Relaxed structures: F-43m ZnS(110) on I4/mmm Bi2O2Se(101)

5 cells of ZnS(110) on 4 of Bi2O2Se(101), with [1-12] along [1-1-1]; the film is strained by +1.9% and −4.1% in the plane and +0.8% along its normal. The learned potential PET-MAD placed the film on the substrate, for up to three pairs of terminations. DFT then relaxed up to 6 Å on each side of the interface, with the rest of the substrate held and the rest of the film rigid, and the same atoms of each slab alone.

The interface (48 Bi, 48 O, 50 S, 24 Se and 50 Zn atoms), relaxed in r2SCAN+rVV10:
220
Lattice="1.9422 6.4131 0 -13.5957 6.4131 0 0 0 53.76" pbc="T T F"
Bi -0.015 1.358 6.555
Bi -9.727 7.771 6.555
Bi -5.842 7.771 6.555
Bi -1.958 7.771 6.555
O -1.944 2.593 6.732
O -11.655 9.007 6.732
O -7.77 9.007 6.732
O -3.886 9.007 6.732
Se -11.648 5.836 7.655
Se -7.763 5.836 7.655
Se -3.879 5.837 7.655
Se 0.006 5.836 7.655
O -3.885 2.232 8.535
O -0.001 2.232 8.535
O -9.712 8.645 8.535
O -5.827 8.645 8.535
Bi -5.829 3.426 8.744
Bi -1.945 3.426 8.744
Bi -11.656 9.839 8.744
Bi -7.772 9.839 8.744
Bi -0.001 0.46 10.13
Bi -9.712 6.873 10.13
Bi -5.828 6.873 10.13
Bi -1.943 6.873 10.13
O -1.942 1.754 10.415
O -11.653 8.167 10.415
O -7.769 8.167 10.415
O -3.884 8.167 10.415
Se -7.769 4.706 11.335
Se -3.884 4.706 11.335
Se 0 4.706 11.335
Se -9.711 11.119 11.335
O 0 1.205 12.261
O -9.711 7.618 12.261
O -5.827 7.618 12.261
O -1.942 7.618 12.261
Bi -1.942 2.407 12.643
Bi -11.653 8.82 12.643
Bi -7.769 8.82 12.643
Bi -3.884 8.82 12.643
Bi -9.711 5.828 13.73
Bi -5.827 5.828 13.73
Bi -1.942 5.828 13.73
Bi -11.653 12.241 13.73
O -11.653 7.03 14.112
O -7.769 7.03 14.112
O -3.884 7.03 14.112
O 0 7.03 14.112
Se -3.884 3.529 15.037
Se 0 3.529 15.037
Se -9.711 9.942 15.037
Se -5.827 9.942 15.037
O 0 0.029 15.963
O -9.711 6.442 15.963
O -5.827 6.442 15.963
O -1.942 6.442 15.963
Bi -1.942 1.231 16.345
Bi -11.653 7.644 16.345
Bi -7.769 7.644 16.345
Bi -3.884 7.644 16.345
Bi -9.711 4.652 17.432
Bi -5.827 4.652 17.432
Bi -1.942 4.652 17.432
Bi -11.653 11.065 17.432
O -11.653 5.854 17.814
O -7.769 5.854 17.814
O -3.884 5.854 17.814
O 0 5.853 17.814
Se -3.884 2.353 18.74
Se 0 2.353 18.74
Se -9.711 8.766 18.74
Se -5.827 8.766 18.74
O -9.711 5.265 19.665
O -5.827 5.265 19.665
O -1.942 5.265 19.665
O -11.653 11.678 19.665
Bi -11.653 6.467 20.047
Bi -7.769 6.467 20.047
Bi -3.884 6.467 20.047
Bi 0 6.467 20.047
Bi -5.827 3.475 21.134
Bi -1.942 3.475 21.134
Bi -11.653 9.888 21.134
Bi -7.769 9.888 21.134
O -7.769 4.677 21.516
O -3.884 4.677 21.516
O 0 4.677 21.516
O -9.711 11.09 21.516
Se -5.772 7.542 22.405
Se -9.696 7.565 22.386
Se -0.025 1.221 22.485
Se -1.864 7.648 22.505
O -1.889 4.04 23.332
O -5.811 4.124 23.368
O -11.67 10.5 23.375
O -7.79 10.543 23.383
Bi -7.819 5.424 23.634
Bi 0.04 5.268 23.741
Bi -3.972 5.377 23.703
Bi -9.784 11.809 23.685
Bi -1.946 2.317 24.662
Bi -3.904 8.832 25.005
Bi -7.817 8.927 25.041
O -3.781 3.518 25.234
O -5.808 10.024 25.155
Bi -11.732 8.835 25.306
O -9.757 10.105 25.325
O -0.114 3.599 25.436
Se -5.706 6.465 26.041
Se -13.544 6.412 26.052
Se -1.925 6.351 26.104
Se -9.74 6.544 26.117
O -5.861 3.22 27.042
O -7.72 9.803 26.999
Bi -7.744 4.51 27.174
Bi -3.943 4.434 27.266
O -11.583 9.653 27.329
Bi -9.681 11.106 27.264
Bi -0.284 4.641 27.487
O -1.942 3.307 27.958
Zn -11.591 8.803 29.079
Zn -1.707 2.125 29.508
S -13.251 7.453 29.593
S -1.109 6.58 29.714
S -9.435 8.746 29.725
S -4.73 5.308 29.94
S -8.154 3.909 29.981
Zn -3.209 6.937 30.286
Zn -8.429 10.606 30.43
Zn -6.858 5.642 30.53
S -2.018 3.315 31.612
Zn -0.685 5.277 31.642
S -12.158 10.892 31.559
Zn -13.034 6.52 31.689
Zn -4.176 3.96 31.778
S -10.763 5.888 31.828
Zn -9.486 7.819 31.814
S -3.629 8.5 31.849
Zn -5.829 9.064 31.893
S -7.23 7.245 31.992
Zn -1.767 2.09 33.614
S -1.084 6.515 33.632
Zn -11.97 9.824 33.579
S 0.417 1.394 33.652
S -8.159 3.99 33.728
S -4.596 5.243 33.682
Zn -3.266 7.158 33.743
S -9.75 9.109 33.709
Zn -8.449 11.02 33.729
Zn -6.798 5.854 33.791
S -2.111 3.334 35.601
Zn -4.309 3.984 35.601
S 1.385 4.617 35.601
Zn -0.813 5.267 35.601
S -10.657 5.9 35.601
Zn -12.855 6.549 35.601
S -7.161 7.182 35.601
Zn -9.359 7.832 35.601
S -3.664 8.465 35.601
Zn -5.863 9.114 35.601
S 0.414 1.411 37.514
Zn -1.785 2.06 37.514
S -8.132 3.976 37.514
S -4.636 5.258 37.514
Zn -6.834 5.908 37.514
S -1.14 6.541 37.514
Zn -3.338 7.19 37.514
S -9.685 9.106 37.514
Zn -11.884 9.756 37.514
Zn -8.388 11.038 37.514
S -2.111 3.334 39.428
Zn -4.309 3.984 39.428
S 1.385 4.617 39.428
Zn -0.813 5.267 39.428
S -10.657 5.9 39.428
Zn -12.855 6.549 39.428
S -7.161 7.182 39.428
Zn -9.359 7.832 39.428
S -3.664 8.465 39.428
Zn -5.863 9.114 39.428
S 0.414 1.411 41.342
Zn -1.785 2.06 41.342
S -8.132 3.976 41.342
S -4.636 5.258 41.342
Zn -6.834 5.908 41.342
S -1.14 6.541 41.342
Zn -3.338 7.19 41.342
S -9.685 9.106 41.342
Zn -11.884 9.756 41.342
Zn -8.388 11.038 41.342
Zn -4.312 3.972 43.224
Zn -0.816 5.255 43.224
Zn -12.858 6.538 43.224
Zn -9.362 7.82 43.224
Zn -5.866 9.103 43.224
S -2.107 3.316 43.276
S 1.389 4.599 43.276
S -10.653 5.881 43.276
S -7.157 7.164 43.276
S -3.661 8.447 43.276
S 0.418 1.415 45.138
S -8.128 3.98 45.138
S -4.632 5.263 45.138
S -1.136 6.545 45.138
S -9.682 9.111 45.138
Zn -1.781 2.075 45.253
Zn -6.83 5.922 45.253
Zn -3.334 7.205 45.253
Zn -11.88 9.77 45.253
Zn -8.384 11.053 45.253
Zn -4.214 3.615 46.631
Zn -0.718 4.898 46.631
Zn -12.76 6.181 46.631
Zn -9.264 7.463 46.631
Zn -5.768 8.746 46.631
S -2.094 3.24 47.216
S -10.64 5.805 47.216
S -7.144 7.088 47.216
S -3.648 8.37 47.216
S -12.194 10.936 47.216

The strained slab of F-43m ZnS(110) alone (50 S and 50 Zn atoms), relaxed in r2SCAN+rVV10:
100
Lattice="1.9422 6.4131 0 -13.5957 6.4131 0 0 0 30.72" pbc="T T F"
S -8.122 3.882 6.615
S -4.625 5.164 6.614
S -1.13 6.446 6.613
S -13.172 7.729 6.614
S -9.676 9.011 6.614
Zn -1.697 1.692 7.197
Zn -6.747 5.54 7.197
Zn -3.251 6.823 7.197
Zn -11.797 9.388 7.197
Zn -8.301 10.67 7.197
Zn -4.307 4.001 8.578
Zn -0.811 5.284 8.578
Zn -12.853 6.566 8.578
Zn -9.358 7.85 8.578
Zn -5.861 9.132 8.578
S -2.111 3.34 8.695
S 1.386 4.622 8.694
S -10.655 5.905 8.695
S -7.161 7.189 8.695
S -3.664 8.471 8.694
S 0.416 1.395 10.559
Zn -1.788 2.05 10.607
S -8.131 3.96 10.559
S -4.635 5.242 10.559
Zn -6.838 5.898 10.607
S -1.138 6.525 10.559
Zn -3.342 7.18 10.606
S -9.684 9.091 10.559
Zn -11.888 9.746 10.606
Zn -8.392 11.028 10.607
S -2.111 3.339 12.491
Zn -4.31 3.989 12.491
S 1.385 4.622 12.491
Zn -0.814 5.271 12.491
S -10.657 5.904 12.491
Zn -12.856 6.554 12.491
S -7.161 7.187 12.491
Zn -9.36 7.836 12.491
S -3.665 8.47 12.491
Zn -5.864 9.119 12.491
S 0.414 1.415 14.405
Zn -1.785 2.065 14.405
S -8.132 3.98 14.405
S -4.636 5.263 14.405
Zn -6.835 5.913 14.405
S -1.14 6.546 14.405
Zn -3.339 7.195 14.405
S -9.686 9.111 14.405
Zn -11.885 9.761 14.405
Zn -8.389 11.043 14.405
S -2.111 3.339 16.318
Zn -4.31 3.989 16.318
S 1.385 4.622 16.318
Zn -0.814 5.271 16.318
S -10.657 5.904 16.318
Zn -12.856 6.554 16.318
S -7.161 7.187 16.318
Zn -9.36 7.836 16.318
S -3.665 8.47 16.318
Zn -5.864 9.119 16.318
S 0.414 1.415 18.232
Zn -1.785 2.065 18.232
S -8.132 3.98 18.232
S -4.636 5.263 18.232
Zn -6.835 5.913 18.232
S -1.14 6.546 18.232
Zn -3.339 7.195 18.232
S -9.686 9.111 18.232
Zn -11.885 9.761 18.232
Zn -8.389 11.043 18.232
Zn -4.312 3.977 20.114
Zn -0.816 5.26 20.114
Zn -12.858 6.543 20.114
Zn -9.362 7.825 20.114
Zn -5.866 9.108 20.114
S -2.108 3.321 20.166
S 1.388 4.604 20.166
S -10.653 5.886 20.166
S -7.157 7.169 20.166
S -3.661 8.451 20.166
S 0.417 1.419 22.029
S -8.128 3.985 22.029
S -4.632 5.267 22.029
S -1.136 6.55 22.029
S -9.682 9.115 22.029
Zn -1.781 2.079 22.143
Zn -6.831 5.927 22.143
Zn -3.335 7.21 22.143
Zn -11.881 9.775 22.143
Zn -8.385 11.058 22.143
Zn -4.215 3.62 23.522
Zn -0.719 4.903 23.522
Zn -12.761 6.185 23.522
Zn -9.265 7.468 23.522
Zn -5.769 8.751 23.522
S -2.095 3.245 24.107
S -10.641 5.81 24.107
S -7.144 7.093 24.107
S -3.648 8.375 24.107
S -12.194 10.94 24.107
